Relaxed crystal structures

LiC6H4O3N·H2O (P21/c), relaxed in r2SCAN+D4:
{"group": "P2_1/c", "cell": {"a": 8.588, "b": 9.943, "c": 7.906, "beta": 89.76}, "sites": [["Li", "4e", 0.0888, 0.1006, 0.0597], ["C", "4e", 0.0496, 0.6508, 0.7731], ["C", "4e", 0.1691, 0.6072, 0.9002], ["C", "4e", 0.1887, 0.0282, 0.4389], ["C", "4e", 0.2595, 0.7006, 0.9871], ["C", "4e", 0.291, 0.0667, 0.5629], ["C", "4e", 0.3646, 0.6585, 0.107], ["O", "4e", 0.0131, 0.2373, 0.2044], ["O", "4e", 0.0196, 0.5709, 0.6534], ["O", "4e", 0.3129, 0.1083, 0.0387], ["O", "4e", 0.4722, 0.0146, 0.7643], ["N", "4e", 0.377, 0.526, 0.1459], ["H", "4e", 0.1219, 0.1056, 0.3755], ["H", "4e", 0.2477, 0.6928, 0.463], ["H", "4e", 0.3094, 0.1699, 0.6006], ["H", "4e", 0.3651, 0.0816, 0.9333], ["H", "4e", 0.3828, 0.0741, 0.1263], ["H", "4e", 0.439, 0.7253, 0.1782]]}

Li3Cu(C6H4O3N)4·4H2O (P1), relaxed in r2SCAN+D4:
{"group": "P1", "cell": {"a": 8.464, "b": 10.03, "c": 7.969, "alpha": 89.7, "beta": 89.6, "gamma": 89.62}, "sites": [["Cu", "1a", 0.0833, 0.1265, 0.0404], ["Li", "1a", 0.9115, 0.8988, 0.9398], ["Li", "1a", 0.9102, 0.6061, 0.4438], ["Li", "1a", 0.0862, 0.4023, 0.5653], ["C", "1a", 0.0512, 0.6542, 0.7724], ["C", "1a", 0.9552, 0.355, 0.2366], ["C", "1a", 0.9401, 0.1539, 0.72], ["C", "1a", 0.0489, 0.8484, 0.271], ["C", "1a", 0.1711, 0.6101, 0.8997], ["C", "1a", 0.8379, 0.3933, 0.105], ["C", "1a", 0.824, 0.1086, 0.5929], ["C", "1a", 0.1678, 0.8911, 0.3988], ["C", "1a", 0.1848, 0.0249, 0.4396], ["C", "1a", 0.8063, 0.9737, 0.5573], ["C", "1a", 0.8151, 0.5269, 0.0627], ["C", "1a", 0.1915, 0.4756, 0.9384], ["C", "1a", 0.2611, 0.7021, 0.987], ["C", "1a", 0.7491, 0.2986, 0.0208], ["C", "1a", 0.7315, 0.1999, 0.504], ["C", "1a", 0.2597, 0.798, 0.485], ["C", "1a", 0.2855, 0.062, 0.5653], ["C", "1a", 0.7043, 0.934, 0.4345], ["C", "1a", 0.7125, 0.562, 0.937], ["C", "1a", 0.2931, 0.4372, 0.0635], ["C", "1a", 0.3656, 0.6601, 0.1082], ["C", "1a", 0.6433, 0.3374, 0.8992], ["C", "1a", 0.6265, 0.1564, 0.3854], ["C", "1a", 0.3634, 0.8388, 0.6065], ["O", "1a", 0.0238, 0.2435, 0.2259], ["O", "1a", 0.9893, 0.7665, 0.792], ["O", "1a", 0.9855, 0.7375, 0.294], ["O", "1a", 0.0006, 0.2662, 0.704], ["O", "1a", 0.0201, 0.5745, 0.6552], ["O", "1a", 0.9797, 0.4364, 0.3532], ["O", "1a", 0.9694, 0.0726, 0.8397], ["O", "1a", 0.0195, 0.9266, 0.1503], ["O", "1a", 0.3266, 0.1222, 0.0329], ["O", "1a", 0.6851, 0.886, 0.9625], ["O", "1a", 0.6831, 0.613, 0.4658], ["O", "1a", 0.3132, 0.3871, 0.5416], ["O", "1a", 0.4673, 0.0085, 0.7673], ["O", "1a", 0.5207, 0.9823, 0.2327], ["O", "1a", 0.5331, 0.5053, 0.7361], ["O", "1a", 0.4714, 0.488, 0.2679], ["N", "1a", 0.3777, 0.5287, 0.1478], ["N", "1a", 0.6288, 0.468, 0.856], ["N", "1a", 0.6162, 0.0246, 0.3496], ["N", "1a", 0.3727, 0.9695, 0.6477], ["H", "1a", 0.1175, 0.102, 0.3766], ["H", "1a", 0.8747, 0.8979, 0.6221], ["H", "1a", 0.8796, 0.6052, 0.125], ["H", "1a", 0.1249, 0.3989, 0.8753], ["H", "1a", 0.2503, 0.6926, 0.4593], ["H", "1a", 0.7408, 0.3059, 0.5266], ["H", "1a", 0.7624, 0.1934, 0.0485], ["H", "1a", 0.2489, 0.8079, 0.9625], ["H", "1a", 0.3022, 0.1639, 0.6042], ["H", "1a", 0.6872, 0.8312, 0.3995], ["H", "1a", 0.6919, 0.6636, 0.8968], ["H", "1a", 0.3124, 0.3348, 0.1009], ["H", "1a", 0.3721, 0.085, 0.9288], ["H", "1a", 0.6322, 0.9135, 0.0667], ["H", "1a", 0.6343, 0.5807, 0.5703], ["H", "1a", 0.3633, 0.4162, 0.4365], ["H", "1a", 0.3867, 0.0775, 0.1225], ["H", "1a", 0.6141, 0.9199, 0.8753], ["H", "1a", 0.6137, 0.5779, 0.3788], ["H", "1a", 0.3857, 0.4186, 0.6276], ["H", "1a", 0.4392, 0.7261, 0.18], ["H", "1a", 0.5697, 0.2696, 0.8301], ["H", "1a", 0.5503, 0.2216, 0.3134], ["H", "1a", 0.4392, 0.7722, 0.6771]]}

Li4C24O15N4H24Te (P1), relaxed in r2SCAN+D4:
{"group": "P1", "cell": {"a": 9.013, "b": 9.937, "c": 7.973, "alpha": 90.47, "beta": 90, "gamma": 94.61}, "sites": [["Te", "1a", 0.5245, 0.6064, 0.3208], ["Li", "1a", 0.089, 0.0984, 0.0565], ["Li", "1a", 0.8874, 0.8906, 0.9371], ["Li", "1a", 0.9084, 0.583, 0.4355], ["Li", "1a", 0.083, 0.3963, 0.5709], ["C", "1a", 0.0209, 0.6518, 0.7641], ["C", "1a", 0.9642, 0.3377, 0.2313], ["C", "1a", 0.9512, 0.1479, 0.7377], ["C", "1a", 0.0256, 0.8495, 0.2731], ["C", "1a", 0.1398, 0.6397, 0.8926], ["C", "1a", 0.8449, 0.3656, 0.1084], ["C", "1a", 0.8332, 0.1121, 0.6077], ["C", "1a", 0.1473, 0.8953, 0.3952], ["C", "1a", 0.1817, 0.0309, 0.4367], ["C", "1a", 0.8093, 0.9813, 0.5446], ["C", "1a", 0.8185, 0.4971, 0.0684], ["C", "1a", 0.1782, 0.5131, 0.9431], ["C", "1a", 0.2162, 0.7541, 0.9616], ["C", "1a", 0.7565, 0.2607, 0.0323], ["C", "1a", 0.7487, 0.2101, 0.5402], ["C", "1a", 0.2278, 0.8006, 0.4748], ["C", "1a", 0.2859, 0.0667, 0.5583], ["C", "1a", 0.711, 0.9527, 0.4147], ["C", "1a", 0.7122, 0.5212, 0.9513], ["C", "1a", 0.2871, 0.5049, 0.0626], ["C", "1a", 0.3268, 0.7396, 0.0776], ["C", "1a", 0.6494, 0.2881, 0.9178], ["C", "1a", 0.646, 0.1773, 0.4158], ["C", "1a", 0.3352, 0.8401, 0.592], ["O", "1a", 0.0348, 0.2369, 0.2051], ["O", "1a", 0.9329, 0.7432, 0.7824], ["O", "1a", 0.958, 0.7366, 0.2995], ["O", "1a", 0.0167, 0.2633, 0.7301], ["O", "1a", 0.0176, 0.5686, 0.6445], ["O", "1a", 0.9849, 0.4193, 0.3536], ["O", "1a", 0.9772, 0.0594, 0.8446], ["O", "1a", -0.0011, 0.9266, 0.1533], ["O", "1a", 0.3045, 0.1025, 0.0319], ["O", "1a", 0.6711, 0.8937, 0.9529], ["O", "1a", 0.7196, 0.6013, 0.5651], ["O", "1a", 0.2935, 0.39, 0.5649], ["O", "1a", 0.4547, 0.008, 0.757], ["O", "1a", 0.5409, 1.0209, 0.2249], ["O", "1a", 0.5409, 0.4444, 0.7532], ["N", "1a", 0.3603, 0.6166, 0.1286], ["N", "1a", 0.6324, 0.4179, 0.8746], ["N", "1a", 0.6307, 0.05, 0.3511], ["N", "1a", 0.36, 0.9716, 0.6369], ["H", "1a", 0.1254, 0.1104, 0.3775], ["H", "1a", 0.8713, 0.9013, 0.5931], ["H", "1a", 0.8798, 0.5832, 0.1267], ["H", "1a", 0.1225, 0.4211, 0.8922], ["H", "1a", 0.2088, 0.6942, 0.4462], ["H", "1a", 0.7628, 0.3137, 0.5836], ["H", "1a", 0.7716, 0.1564, 0.0604], ["H", "1a", 0.1905, 0.8543, 0.9261], ["H", "1a", 0.3138, 0.1696, 0.5985], ["H", "1a", 0.6906, 0.8546, 0.3555], ["H", "1a", 0.6853, 0.621, 0.9158], ["H", "1a", 0.3185, 0.4091, 0.1089], ["H", "1a", 0.3551, 0.0742, 0.9303], ["H", "1a", 0.6281, 0.9269, 0.0566], ["H", "1a", 0.7684, 0.6684, 0.6415], ["H", "1a", 0.3516, 0.4435, 0.4812], ["H", "1a", 0.3763, 0.0912, 0.1208], ["H", "1a", 0.6039, 0.9213, 0.866], ["H", "1a", 0.6489, 0.5427, 0.6345], ["H", "1a", 0.3604, 0.3957, 0.6609], ["H", "1a", 0.39, 0.825, 0.1353], ["H", "1a", 0.578, 0.2128, 0.8515], ["H", "1a", 0.5764, 0.2483, 0.3594], ["H", "1a", 0.4029, 0.7715, 0.6552]]}

Li3Bi(C6H4O3N)4·4H2O (P1), relaxed in r2SCAN+D4:
{"group": "P1", "cell": {"a": 8.671, "b": 9.882, "c": 8.283, "alpha": 86.99, "beta": 92.78, "gamma": 94.03}, "sites": [["Bi", "1a", 0.1506, 0.1737, 0.1327], ["Li", "1a", 0.9212, 0.9046, 0.9386], ["Li", "1a", 0.9082, 0.6267, 0.444], ["Li", "1a", 0.0761, 0.4202, 0.5621], ["C", "1a", 0.0518, 0.6624, 0.7765], ["C", "1a", 0.9332, 0.3674, 0.2655], ["C", "1a", 0.9415, 0.1562, 0.7194], ["C", "1a", 0.0404, 0.8738, 0.2779], ["C", "1a", 0.1764, 0.6182, 0.8968], ["C", "1a", 0.8384, 0.3896, 0.1132], ["C", "1a", 0.8142, 0.1087, 0.6005], ["C", "1a", 0.1497, 0.9047, 0.4145], ["C", "1a", 0.174, 0.0368, 0.4711], ["C", "1a", 0.7993, 0.972, 0.5656], ["C", "1a", 0.8141, 0.5214, 0.0527], ["C", "1a", 0.2264, 0.4867, 0.9045], ["C", "1a", 0.2465, 0.7087, 1.0064], ["C", "1a", 0.7618, 0.2817, 0.0326], ["C", "1a", 0.7178, 0.1962, 0.5136], ["C", "1a", 0.2432, 0.8048, 0.4795], ["C", "1a", 0.286, 0.0606, 0.5935], ["C", "1a", 0.7005, 0.9284, 0.4416], ["C", "1a", 0.7218, 0.5419, 0.9152], ["C", "1a", 0.3354, 0.449, 0.0217], ["C", "1a", 0.3544, 0.6676, 0.1228], ["C", "1a", 0.6686, 0.3059, 0.8972], ["C", "1a", 0.6171, 0.1488, 0.3923], ["C", "1a", 0.3571, 0.8341, 0.5965], ["O", "1a", -0.0248, 0.2482, 0.305], ["O", "1a", 0.9862, 0.7664, 0.8063], ["O", "1a", 0.9641, 0.7633, 0.2741], ["O", "1a", 0.0001, 0.275, 0.6981], ["O", "1a", 0.0219, 0.5918, 0.6542], ["O", "1a", 0.9676, 0.4653, 0.3537], ["O", "1a", 0.9834, 0.0699, 0.8266], ["O", "1a", 0.0305, 0.9636, 0.156], ["O", "1a", 0.3744, 0.1043, 0.0085], ["O", "1a", 0.6997, 0.8784, 0.9741], ["O", "1a", 0.6896, 0.6114, 0.4639], ["O", "1a", 0.2972, 0.4187, 0.5237], ["O", "1a", 0.4802, -0.0106, 0.7681], ["O", "1a", 0.529, 0.9707, 0.2301], ["O", "1a", 0.5651, 0.4574, 0.7065], ["O", "1a", 0.4823, 0.4912, 0.2534], ["N", "1a", 0.3927, 0.5362, 0.1342], ["N", "1a", 0.6514, 0.4356, 0.8382], ["N", "1a", 0.6146, 0.0168, 0.3535], ["N", "1a", 0.3752, 0.9624, 0.6522], ["H", "1a", 0.0907, 0.1123, 0.4487], ["H", "1a", 0.8687, 0.8988, 0.6318], ["H", "1a", 0.8681, 0.6089, 0.1115], ["H", "1a", 0.1774, 0.4105, 0.8243], ["H", "1a", 0.2287, 0.7023, 0.4388], ["H", "1a", 0.7223, 0.3031, 0.5375], ["H", "1a", 0.7752, 0.1775, 0.0747], ["H", "1a", 0.216, 0.8132, 1.0018], ["H", "1a", 0.307, 0.1575, 0.6479], ["H", "1a", 0.686, 0.8245, 0.4065], ["H", "1a", 0.7007, 0.6411, 0.8614], ["H", "1a", 0.3854, 0.3514, 0.0322], ["H", "1a", 0.4037, 0.0626, 0.9078], ["H", "1a", 0.6511, 0.8998, 0.0725], ["H", "1a", 0.6489, 0.5615, 0.5604], ["H", "1a", 0.3529, 0.4364, 0.4245], ["H", "1a", 0.4385, 0.0621, 0.0984], ["H", "1a", 0.6254, 0.904, 0.8875], ["H", "1a", 0.6203, 0.5794, 0.375], ["H", "1a", 0.3791, 0.423, 0.6085], ["H", "1a", 0.4118, 0.7331, 0.2109], ["H", "1a", 0.6062, 0.2279, 0.8289], ["H", "1a", 0.5398, 0.211, 0.3196], ["H", "1a", 0.4347, 0.7627, 0.6516]]}

Li4(C6H4BO3)(C6H4O3N)3·4H2O (P1), relaxed in r2SCAN+D4:
{"group": "P1", "cell": {"a": 8.262, "b": 10.026, "c": 8.081, "alpha": 89.9, "beta": 90.01, "gamma": 88.09}, "sites": [["Li", "1a", 0.078, 0.0986, 0.0619], ["Li", "1a", 0.9158, 0.8971, 0.9356], ["Li", "1a", 0.9216, 0.6016, 0.4351], ["Li", "1a", 0.0861, 0.3886, 0.56], ["C", "1a", 0.0673, 0.6462, 0.7679], ["C", "1a", 0.9329, 0.3463, 0.2314], ["C", "1a", 0.9417, 0.1529, 0.7332], ["C", "1a", 0.0559, 0.8424, 0.263], ["C", "1a", 0.1897, 0.6039, 0.8986], ["C", "1a", 0.8088, 0.3967, 0.1073], ["C", "1a", 0.8236, 0.1101, 0.6041], ["C", "1a", 0.1743, 0.8871, 0.3909], ["C", "1a", 0.1839, 0.0215, 0.431], ["C", "1a", 0.8127, 0.9763, 0.5616], ["C", "1a", 0.7944, 0.5313, 0.0659], ["C", "1a", 0.1885, 0.4691, 0.9523], ["C", "1a", 0.2865, 0.7035, 0.9713], ["C", "1a", 0.7111, 0.308, 0.0236], ["C", "1a", 0.7267, 0.2032, 0.5186], ["C", "1a", 0.273, 0.7957, 0.4771], ["C", "1a", 0.2834, 0.0607, 0.5567], ["C", "1a", 0.7147, 0.9393, 0.4336], ["C", "1a", 0.6894, 0.5737, 0.9432], ["C", "1a", 0.2801, 0.428, 0.0842], ["C", "1a", 0.387, 0.6741, 0.1008], ["C", "1a", 0.6033, 0.3533, 0.9051], ["C", "1a", 0.6256, 0.1626, 0.3944], ["C", "1a", 0.3749, 0.8387, 0.5993], ["O", "1a", -0.0091, 0.2314, 0.2081], ["O", "1a", 0.99, 0.7524, 0.7982], ["O", "1a", 0.9991, 0.7293, 0.2823], ["O", "1a", 0.0003, 0.2654, 0.7155], ["O", "1a", 0.0477, 0.5718, 0.6451], ["O", "1a", 0.9701, 0.4229, 0.3484], ["O", "1a", 0.9749, 0.0716, 0.849], ["O", "1a", 0.0201, 0.9225, 0.147], ["O", "1a", 0.3064, 0.1075, 0.0316], ["O", "1a", 0.6867, 0.8889, 0.9582], ["O", "1a", 0.6925, 0.6195, 0.4736], ["O", "1a", 0.3188, 0.3714, 0.5445], ["O", "1a", 0.4676, 0.0109, 0.7607], ["O", "1a", 0.534, 0.9936, 0.2278], ["O", "1a", 0.5057, 0.5272, 0.7406], ["O", "1a", 0.4789, 0.4903, 0.3058], ["B", "1a", 0.3922, 0.5282, 0.1772], ["N", "1a", 0.5969, 0.4852, 0.8619], ["N", "1a", 0.6241, 0.0322, 0.3504], ["N", "1a", 0.3761, 0.9697, 0.6404], ["H", "1a", 0.111, 0.0974, 0.3676], ["H", "1a", 0.8836, 0.8991, 0.625], ["H", "1a", 0.8673, 0.605, 0.1259], ["H", "1a", 0.1115, 0.4017, 0.886], ["H", "1a", 0.2712, 0.6902, 0.4505], ["H", "1a", 0.7302, 0.3086, 0.5463], ["H", "1a", 0.7198, 0.202, 0.0493], ["H", "1a", 0.2724, 0.804, 0.9219], ["H", "1a", 0.2962, 0.1631, 0.595], ["H", "1a", 0.7023, 0.8375, 0.393], ["H", "1a", 0.6768, 0.6762, 0.9026], ["H", "1a", 0.2751, 0.3238, 0.1198], ["H", "1a", 0.3557, 0.0784, 0.927], ["H", "1a", 0.6391, 0.9203, 0.0629], ["H", "1a", 0.6454, 0.6016, 0.5811], ["H", "1a", 0.375, 0.4033, 0.4445], ["H", "1a", 0.3838, 0.0762, 0.1159], ["H", "1a", 0.6117, 0.9247, 0.8737], ["H", "1a", 0.6147, 0.5748, 0.3984], ["H", "1a", 0.375, 0.4187, 0.6317], ["H", "1a", 0.4548, 0.755, 0.1533], ["H", "1a", 0.5251, 0.2902, 0.835], ["H", "1a", 0.5468, 0.2295, 0.3241], ["H", "1a", 0.4549, 0.7734, 0.6704]]}

Li4Cu(C6H4O3N)4(OH)·3H2O (P1), relaxed in r2SCAN+D4:
{"group": "P1", "cell": {"a": 8.617, "b": 9.988, "c": 8.015, "alpha": 90.66, "beta": 89.44, "gamma": 90}, "sites": [["Cu", "1a", 0.3864, 0.4289, 0.4124], ["Li", "1a", 0.0877, 0.103, 0.0577], ["Li", "1a", 0.9091, 0.9025, 0.9375], ["Li", "1a", 0.9179, 0.6027, 0.4341], ["Li", "1a", 0.0797, 0.3956, 0.575], ["C", "1a", 0.0456, 0.6593, 0.7617], ["C", "1a", 0.9545, 0.347, 0.2345], ["C", "1a", 0.9354, 0.1558, 0.7364], ["C", "1a", 0.0518, 0.8485, 0.2634], ["C", "1a", 0.1671, 0.6199, 0.8849], ["C", "1a", 0.8363, 0.3895, 0.1087], ["C", "1a", 0.8227, 0.11, 0.6049], ["C", "1a", 0.1704, 0.8895, 0.3904], ["C", "1a", 0.1872, 0.0227, 0.4396], ["C", "1a", 0.8086, 0.9758, 0.5588], ["C", "1a", 0.8239, 0.5228, 0.0622], ["C", "1a", 0.1839, 0.4865, 0.9302], ["C", "1a", 0.2618, 0.7158, 0.9591], ["C", "1a", 0.7414, 0.2963, 0.0289], ["C", "1a", 0.7316, 0.2027, 0.5217], ["C", "1a", 0.2622, 0.7945, 0.4685], ["C", "1a", 0.286, 0.0572, 0.5668], ["C", "1a", 0.7109, 0.9382, 0.432], ["C", "1a", 0.7254, 0.559, 0.9368], ["C", "1a", 0.2892, 0.4529, 0.0498], ["C", "1a", 0.3698, 0.6783, 0.0751], ["C", "1a", 0.64, 0.3365, 0.9077], ["C", "1a", 0.632, 0.1611, 0.3985], ["C", "1a", 0.3646, 0.8325, 0.5909], ["O", "1a", 0.0173, 0.2355, 0.2114], ["O", "1a", 0.9814, 0.77, 0.7847], ["O", "1a", 0.9881, 0.7373, 0.2838], ["O", "1a", -0.015, 0.2727, 0.7248], ["O", "1a", 0.0174, 0.5773, 0.6455], ["O", "1a", 0.984, 0.4271, 0.3532], ["O", "1a", 0.9717, 0.0741, 0.8488], ["O", "1a", 0.0232, 0.9285, 0.1468], ["O", "1a", 0.3134, 0.1151, 0.0332], ["O", "1a", 0.6864, 0.8891, 0.9614], ["O", "1a", 0.6952, 0.6138, 0.4701], ["O", "1a", 0.2949, 0.3609, 0.5929], ["O", "1a", 0.4625, -0.0023, 0.7653], ["O", "1a", 0.5327, 0.9918, 0.2317], ["O", "1a", 0.5435, 0.5033, 0.7402], ["O", "1a", 0.4802, 0.5143, 0.2371], ["N", "1a", 0.3785, 0.5489, 0.1197], ["N", "1a", 0.6356, 0.4665, 0.86], ["N", "1a", 0.6242, 0.0303, 0.3527], ["N", "1a", 0.3721, 0.9625, 0.642], ["H", "1a", 0.1208, 0.1015, 0.3818], ["H", "1a", 0.8755, 0.8987, 0.6193], ["H", "1a", 0.8932, 0.6004, 0.1206], ["H", "1a", 0.1133, 0.4079, 0.8757], ["H", "1a", 0.2534, 0.6891, 0.4362], ["H", "1a", 0.7381, 0.3084, 0.552], ["H", "1a", 0.7474, 0.1911, 0.0586], ["H", "1a", 0.2508, 0.8207, 0.9294], ["H", "1a", 0.3009, 0.1595, 0.6116], ["H", "1a", 0.6969, 0.8361, 0.3894], ["H", "1a", 0.7123, 0.6603, 0.8933], ["H", "1a", 0.3069, 0.3521, 0.0939], ["H", "1a", 0.3621, 0.0811, 0.9299], ["H", "1a", 0.6363, 0.9226, 0.0642], ["H", "1a", 0.6442, 0.5769, 0.5697], ["H", "1a", 0.3818, 0.0824, 0.1202], ["H", "1a", 0.6155, 0.9164, 0.8737], ["H", "1a", 0.6262, 0.5928, 0.3786], ["H", "1a", 0.3597, 0.3984, 0.6799], ["H", "1a", 0.4472, 0.7462, 0.139], ["H", "1a", 0.5629, 0.27, 0.8407], ["H", "1a", 0.5564, 0.2273, 0.3308], ["H", "1a", 0.4402, 0.7644, 0.6553]]}

Li4Ge(C6H4O2N)(C6H4O3N)3·4H2O (P1), relaxed in r2SCAN+D4:
{"group": "P1", "cell": {"a": 8.797, "b": 10.005, "c": 8.014, "alpha": 91.35, "beta": 88.62, "gamma": 91.41}, "sites": [["Ge", "1a", 0.5077, 0.5065, 0.2957], ["Li", "1a", 0.0869, 0.1013, 0.0581], ["Li", "1a", 0.9051, 0.8989, 0.9344], ["Li", "1a", 0.9174, 0.6069, 0.4463], ["Li", "1a", 0.0735, 0.3978, 0.5741], ["C", "1a", 0.0469, 0.6606, 0.7625], ["C", "1a", 0.9568, 0.3451, 0.2371], ["C", "1a", 0.9384, 0.1512, 0.7354], ["C", "1a", 0.0413, 0.8494, 0.2634], ["C", "1a", 0.1614, 0.6245, 0.8873], ["C", "1a", 0.8432, 0.3795, 0.1087], ["C", "1a", 0.8242, 0.107, 0.6066], ["C", "1a", 0.1619, 0.8891, 0.3867], ["C", "1a", 0.1846, 0.0216, 0.4392], ["C", "1a", 0.8093, 0.9746, 0.5507], ["C", "1a", 0.8271, 0.5111, 0.0607], ["C", "1a", 0.1787, 0.4914, 0.9302], ["C", "1a", 0.2528, 0.7229, 0.9631], ["C", "1a", 0.7504, 0.2816, 0.0342], ["C", "1a", 0.7346, 0.2011, 0.5325], ["C", "1a", 0.2485, 0.7927, 0.4603], ["C", "1a", 0.2839, 0.0534, 0.565], ["C", "1a", 0.7144, 0.9417, 0.4211], ["C", "1a", 0.7284, 0.5409, 0.9371], ["C", "1a", 0.2818, 0.4615, 0.0482], ["C", "1a", 0.3576, 0.6867, 0.0771], ["C", "1a", 0.6481, 0.3152, 0.9156], ["C", "1a", 0.6353, 0.1632, 0.4092], ["C", "1a", 0.3515, 0.8284, 0.581], ["O", "1a", 0.0247, 0.2377, 0.2158], ["O", "1a", 0.9841, 0.7706, 0.7811], ["O", "1a", 0.9743, 0.7391, 0.2858], ["O", "1a", -0.0056, 0.2663, 0.7204], ["O", "1a", 0.0234, 0.5762, 0.6456], ["O", "1a", 0.976, 0.4275, 0.3573], ["O", "1a", 0.9703, 0.0712, 0.8483], ["O", "1a", 0.0138, 0.9291, 0.1488], ["O", "1a", 0.3094, 0.1046, 0.0305], ["O", "1a", 0.6841, 0.885, 0.9557], ["O", "1a", 0.7176, 0.6486, 0.5483], ["O", "1a", 0.2929, 0.3708, 0.5858], ["O", "1a", 0.4564, -0.0099, 0.7578], ["O", "1a", 0.5397, 1.0006, 0.2281], ["O", "1a", 0.5525, 0.4739, 0.7431], ["N", "1a", 0.37, 0.5577, 0.1217], ["N", "1a", 0.6417, 0.4433, 0.8643], ["N", "1a", 0.6284, 0.0348, 0.3515], ["N", "1a", 0.3654, 0.9574, 0.6358], ["H", "1a", 0.122, 0.1016, 0.3858], ["H", "1a", 0.8736, 0.8958, 0.6044], ["H", "1a", 0.8926, 0.5924, 0.1176], ["H", "1a", 0.1104, 0.4114, 0.8748], ["H", "1a", 0.2354, 0.6881, 0.4253], ["H", "1a", 0.7418, 0.3056, 0.5699], ["H", "1a", 0.757, 0.1778, 0.0672], ["H", "1a", 0.242, 0.8271, 0.934], ["H", "1a", 0.302, 0.1537, 0.6145], ["H", "1a", 0.7045, 0.8435, 0.364], ["H", "1a", 0.7128, 0.6407, 0.8927], ["H", "1a", 0.2973, 0.3601, 0.088], ["H", "1a", 0.3586, 0.069, 0.9282], ["H", "1a", 0.6349, 0.9221, 0.0572], ["H", "1a", 0.664, 0.5864, 0.6242], ["H", "1a", 0.3454, 0.3911, 0.48], ["H", "1a", 0.3781, 0.0813, 0.1182], ["H", "1a", 0.6159, 0.9069, 0.867], ["H", "1a", 0.6435, 0.6555, 0.4606], ["H", "1a", 0.3668, 0.4025, 0.6675], ["H", "1a", 0.4322, 0.7589, 0.1387], ["H", "1a", 0.5721, 0.2448, 0.8534], ["H", "1a", 0.5618, 0.2309, 0.348], ["H", "1a", 0.4228, 0.7591, 0.6424]]}

Li4Pt(C6H4O2N)(C6H4O3N)3·4H2O (P1), relaxed in r2SCAN+D4:
{"group": "P1", "cell": {"a": 8.716, "b": 9.926, "c": 7.906, "alpha": 90.43, "beta": 89.5, "gamma": 94.05}, "sites": [["Pt", "1a", 0.5336, 0.5971, 0.3199], ["Li", "1a", 0.092, 0.0944, 0.0582], ["Li", "1a", 0.8992, 0.884, 0.9366], ["Li", "1a", 0.9154, 0.5799, 0.4414], ["Li", "1a", 0.0925, 0.3908, 0.5637], ["C", "1a", 0.0308, 0.6422, 0.7699], ["C", "1a", 0.9575, 0.335, 0.2302], ["C", "1a", 0.9619, 0.1394, 0.7329], ["C", "1a", 0.0333, 0.8445, 0.2762], ["C", "1a", 0.1553, 0.6269, 0.8966], ["C", "1a", 0.838, 0.3698, 0.1058], ["C", "1a", 0.8395, 0.1031, 0.6042], ["C", "1a", 0.159, 0.8906, 0.3968], ["C", "1a", 0.1913, 0.0268, 0.435], ["C", "1a", 0.8121, 0.971, 0.5462], ["C", "1a", 0.8111, 0.5035, 0.0744], ["C", "1a", 0.1966, 0.5009, 0.9495], ["C", "1a", 0.2331, 0.7405, 0.9677], ["C", "1a", 0.7504, 0.2687, 0.0197], ["C", "1a", 0.7549, 0.2019, 0.5333], ["C", "1a", 0.243, 0.797, 0.4792], ["C", "1a", 0.2973, 0.065, 0.5569], ["C", "1a", 0.7105, 0.9422, 0.4166], ["C", "1a", 0.708, 0.5339, 0.9518], ["C", "1a", 0.3072, 0.4928, 0.0725], ["C", "1a", 0.3455, 0.7263, 0.0862], ["C", "1a", 0.6455, 0.3023, 0.9014], ["C", "1a", 0.6488, 0.1692, 0.4092], ["C", "1a", 0.3522, 0.8391, 0.5964], ["O", "1a", 0.0231, 0.2291, 0.2052], ["O", "1a", 0.9506, 0.7418, 0.7848], ["O", "1a", 0.9621, 0.7332, 0.307], ["O", "1a", 0.0326, 0.2526, 0.7197], ["O", "1a", 0.0139, 0.5539, 0.6546], ["O", "1a", 0.9825, 0.4158, 0.353], ["O", "1a", 0.9858, 0.0531, 0.8444], ["O", "1a", 0.0056, 0.9208, 0.1549], ["O", "1a", 0.3125, 0.1104, 0.0315], ["O", "1a", 0.677, 0.8836, 0.9516], ["O", "1a", 0.6916, 0.5953, 0.5175], ["O", "1a", 0.3094, 0.3925, 0.5288], ["O", "1a", 0.4716, 0.011, 0.7578], ["O", "1a", 0.5387, 1.0108, 0.2227], ["O", "1a", 0.5426, 0.4656, 0.7381], ["N", "1a", 0.3823, 0.6038, 0.1418], ["N", "1a", 0.6318, 0.434, 0.8646], ["N", "1a", 0.631, 0.0408, 0.3486], ["N", "1a", 0.3749, 0.9715, 0.6381], ["H", "1a", 0.1313, 0.1049, 0.374], ["H", "1a", 0.8746, 0.8906, 0.5986], ["H", "1a", 0.8734, 0.5866, 0.139], ["H", "1a", 0.1412, 0.4085, 0.8984], ["H", "1a", 0.2259, 0.6901, 0.4525], ["H", "1a", 0.7724, 0.3061, 0.5734], ["H", "1a", 0.7649, 0.1631, 0.0427], ["H", "1a", 0.2064, 0.841, 0.9318], ["H", "1a", 0.3239, 0.1684, 0.5954], ["H", "1a", 0.6866, 0.8435, 0.3584], ["H", "1a", 0.684, 0.6356, 0.9184], ["H", "1a", 0.3378, 0.3963, 0.1192], ["H", "1a", 0.3635, 0.0798, 0.9289], ["H", "1a", 0.6325, 0.9165, 0.0568], ["H", "1a", 0.6328, 0.5386, 0.6132], ["H", "1a", 0.3679, 0.4533, 0.4476], ["H", "1a", 0.3842, 0.0913, 0.1206], ["H", "1a", 0.6102, 0.918, 0.8655], ["H", "1a", 0.7104, 0.6844, 0.567], ["H", "1a", 0.3746, 0.4018, 0.6282], ["H", "1a", 0.4073, 0.8125, 0.1441], ["H", "1a", 0.5745, 0.2303, 0.828], ["H", "1a", 0.5783, 0.2406, 0.3503], ["H", "1a", 0.4213, 0.7717, 0.6642]]}
